Relaxed structures from a DFT study of these cases:
- Ge in place of one Ni atom 0.7 Å below the Si-terminated NiSi2(111) surface
- Ge in place of one Ni atom 3.8 Å below the Si-terminated NiSi2(111) surface

They can include metastable forms, forms that only their symmetry keeps from distorting, and reference structures, such as a clean host or a free molecule. Many lattices were held, and may come from another functional. Learned potentials proposed many of the starting structures, and made any amorphous part.

A slab (1 Ge, 15 Ni and 32 Si atoms), relaxed in rev-vdW-DF2 with the first 16 atoms held:
48
Lattice="7.6835 0 0 -3.8417 6.6541 0 0 0 24.5" pbc="T T F"
Si 0 2.218 5.5
Si 3.842 2.218 5.5
Si -1.921 5.545 5.5
Si 1.921 5.545 5.5
Ni 1.921 1.109 6.284
Ni 5.763 1.109 6.284
Ni 0 4.436 6.284
Ni 3.842 4.436 6.284
Si 0 0 7.068
Si 3.842 0 7.068
Si -1.921 3.327 7.068
Si 1.921 3.327 7.068
Si 1.921 1.109 8.637
Si 5.763 1.109 8.637
Si 0 4.436 8.637
Si 3.842 4.436 8.637
Ni 0 0 9.431
Ni 3.842 0.005 9.413
Ni 1.925 3.325 9.413
Ni 5.759 3.325 9.413
Si 0 2.226 10.223
Si 3.842 2.218 10.214
Si -1.914 5.541 10.223
Si 1.914 5.541 10.224
Si 3.842 0 11.783
Si 1.921 3.326 11.783
Si 5.762 3.326 11.783
Si -3.842 6.653 11.802
Ni 3.842 2.218 12.544
Ni 0 2.233 12.563
Ni -1.907 5.537 12.563
Ni 1.907 5.536 12.564
Si 1.922 1.109 13.341
Si 5.762 1.109 13.341
Si 3.842 4.435 13.341
Si 0 4.435 13.484
Si 3.843 2.218 15.001
Si 0.002 2.294 14.953
Si -1.853 5.505 14.953
Si 1.857 5.508 14.953
Ni 1.922 1.107 15.644
Ni 5.765 1.109 15.645
Ni 3.843 4.437 15.644
Si 0.002 0 16.385
Si -1.807 3.392 16.402
Si 1.807 3.393 16.401
Si 0.002 6.521 16.401
Ge 0.001 4.436 17.916

A slab (1 Ge, 15 Ni and 32 Si atoms), relaxed in rev-vdW-DF2 with the first 16 atoms held:
48
Lattice="7.6835 0 0 -3.8417 6.6541 0 0 0 24.5" pbc="T T F"
Si 0 2.218 5.5
Si 3.842 2.218 5.5
Si -1.921 5.545 5.5
Si 1.921 5.545 5.5
Ni 1.921 1.109 6.284
Ni 5.763 1.109 6.284
Ni 0 4.436 6.284
Ni 3.842 4.436 6.284
Si 0 0 7.068
Si 3.842 0 7.068
Si -1.921 3.327 7.068
Si 1.921 3.327 7.068
Si 1.921 1.109 8.637
Si 5.763 1.109 8.637
Si 0 4.436 8.637
Si 3.842 4.436 8.637
Ni 3.852 0.006 9.442
Ni 7.673 0.006 9.441
Ni 1.921 3.327 9.444
Ni 5.763 3.315 9.441
Si -1.921 5.545 10.153
Si 0.013 2.226 10.271
Si 3.829 2.225 10.271
Si 1.921 5.531 10.271
Si 3.954 0.064 11.786
Si 7.576 0.064 11.785
Si 5.764 3.201 11.785
Si 1.922 3.328 11.802
Ni 0.008 2.222 12.675
Ni 3.837 2.223 12.674
Ge -1.917 5.546 12.75
Ni 1.923 5.539 12.674
Si 5.764 1.11 13.495
Si 1.923 1.273 13.58
Si 0.145 4.356 13.581
Si 3.704 4.356 13.578
Si -0.004 2.215 15.122
Si 3.854 2.215 15.122
Si 1.925 5.556 15.122
Si -1.916 5.547 15.364
Ni 5.767 1.111 15.8
Ni 1.925 1.128 15.878
Ni 0.019 4.43 15.879
Ni 3.831 4.429 15.876
Si 3.874 0.018 16.608
Si 7.66 0.018 16.607
Si 1.925 3.329 16.607
Si 5.766 3.297 16.608
